Relaxed structures from a DFT study of one Sb atom on free-standing monolayer 1H-MoS2 with two S vacancies, one in each face and as close as they can be

They can include metastable forms and reference structures, such as a clean host or a free molecule. Learned potentials proposed many of the starting structures, and made any amorphous part.

A slab (Mo27S52Sb, net moment 1 μB), relaxed in r2SCAN+rVV10:
80
Lattice="14.2758 8.2421 0 -14.2758 8.2421 0 0 0 17" pbc="T T F"
S 4.741 2.738 6.616
S -9.546 5.51 6.623
S -6.353 5.501 6.6
S -3.167 5.489 6.602
S -0.002 5.455 6.63
S 3.16 5.462 6.612
S 6.355 5.493 6.61
S 9.564 5.523 6.643
S -7.955 8.248 6.607
S -1.586 8.241 6.604
S 1.584 8.228 6.604
S 4.761 8.231 6.6
S 7.957 8.24 6.612
S -4.76 8.254 6.6
S -6.337 11.003 6.61
S -3.154 11.021 6.616
S -0.003 11.003 6.611
S 3.168 10.995 6.6
S 6.342 10.988 6.6
S 9.524 10.983 6.608
S 1.521 2.644 6.661
S -1.549 2.683 6.659
S -11.209 8.236 6.654
S 11.203 8.244 6.674
S -1.528 13.84 6.674
S 1.551 13.805 6.653
Mo -0.016 3.63 8.214
Mo 3.154 3.634 8.176
Mo -6.348 3.666 8.155
Mo -3.176 3.663 8.168
Mo 6.343 3.661 8.165
Mo -7.939 6.415 8.163
Mo -4.76 6.416 8.152
Mo -1.589 6.407 8.163
Mo 1.583 6.397 8.168
Mo 4.755 6.397 8.16
Mo 7.942 6.414 8.173
Mo 11.141 6.439 8.229
Mo -12.785 9.081 8.24
Mo -9.541 9.155 8.171
Mo -6.352 9.164 8.158
Mo -3.169 9.17 8.159
Mo 0.002 9.157 8.159
Mo 3.173 9.153 8.153
Mo 6.35 9.154 8.156
Mo 9.533 9.165 8.177
Mo -4.748 11.917 8.174
Mo -1.567 11.928 8.18
Mo 1.586 11.907 8.166
Mo 4.754 11.904 8.16
Mo 3.146 14.656 8.208
Mo -1.542 0.925 8.274
Mo 0.048 14.716 8.264
S -4.768 2.758 9.718
S -6.345 5.499 9.71
S -3.181 5.503 9.716
S -0.005 5.5 9.733
S 3.169 5.479 9.721
S 6.344 5.493 9.719
S 9.519 5.498 9.742
S -7.938 8.246 9.718
S -4.76 8.249 9.709
S -1.587 8.245 9.713
S 1.589 8.239 9.713
S 4.759 8.235 9.709
S 7.933 8.248 9.722
S -9.522 10.985 9.721
S -6.344 10.99 9.719
S -3.161 10.997 9.724
S 0.006 10.983 9.719
S 3.175 10.98 9.714
S 6.345 10.987 9.71
S 4.766 13.73 9.728
S 1.567 2.695 9.76
S -1.62 2.76 9.781
S -11.135 8.246 9.757
S 11.113 8.277 9.787
S 1.586 13.713 9.773
S -1.541 13.756 9.78
Sb 14.233 8.235 10.4

A slab (Mo27S52Sb, net moment 1 μB), relaxed in r2SCAN+rVV10:
80
Lattice="14.2758 8.2421 0 -14.2758 8.2421 0 0 0 17" pbc="T T F"
S -4.748 2.765 6.611
S 4.747 2.766 6.609
S -9.55 5.537 6.628
S -6.347 5.517 6.604
S -3.156 5.487 6.616
S -0.001 5.462 6.644
S 3.155 5.492 6.614
S 6.343 5.519 6.601
S 9.544 5.534 6.624
S -7.939 8.263 6.602
S -4.748 8.26 6.601
S -1.58 8.252 6.612
S 1.577 8.254 6.611
S 4.745 8.265 6.601
S 7.936 8.264 6.6
S -6.336 11.016 6.601
S -3.156 11.031 6.609
S -0.001 11.031 6.616
S 3.15 11.036 6.612
S 6.332 11.019 6.603
S -1.531 2.67 6.675
S 1.533 2.678 6.674
S -11.178 8.263 6.657
S 11.176 8.261 6.654
S -1.537 13.857 6.655
S 1.53 13.864 6.659
Mo 0.002 3.637 8.229
Mo -6.349 3.684 8.158
Mo -3.166 3.659 8.18
Mo 3.167 3.665 8.178
Mo 6.347 3.685 8.156
Mo -7.934 6.436 8.163
Mo -4.752 6.425 8.159
Mo -1.584 6.418 8.175
Mo 1.582 6.42 8.174
Mo 4.75 6.428 8.157
Mo 7.93 6.436 8.16
Mo -11.124 6.461 8.212
Mo 11.119 6.456 8.208
Mo -9.517 9.182 8.167
Mo -6.341 9.179 8.153
Mo -3.164 9.185 8.159
Mo -0.002 9.182 8.166
Mo 3.161 9.188 8.16
Mo 6.338 9.181 8.153
Mo 9.515 9.18 8.166
Mo -4.752 11.933 8.164
Mo 4.747 11.935 8.167
Mo -1.577 11.952 8.173
Mo 1.57 11.956 8.175
Mo -0.011 14.798 8.239
Mo -12.708 9.128 8.271
Mo 12.713 9.112 8.266
S -4.77 2.767 9.719
S 4.77 2.771 9.719
S -9.511 5.517 9.732
S -6.343 5.516 9.713
S -3.174 5.504 9.725
S 0 5.513 9.743
S 3.174 5.509 9.724
S 6.341 5.517 9.711
S 9.507 5.515 9.729
S -7.921 8.267 9.716
S -4.753 8.263 9.709
S -1.587 8.264 9.721
S 1.584 8.265 9.72
S 4.75 8.266 9.709
S 7.919 8.266 9.715
S -6.342 11.01 9.711
S -3.165 11.018 9.719
S -0.003 11.018 9.721
S 3.16 11.021 9.72
S 6.339 11.01 9.713
S -1.598 2.725 9.782
S 1.605 2.737 9.785
S -11.078 8.284 9.779
S 11.078 8.278 9.775
S -1.565 13.79 9.757
S 1.553 13.799 9.758
Sb 0.006 0.065 10.4
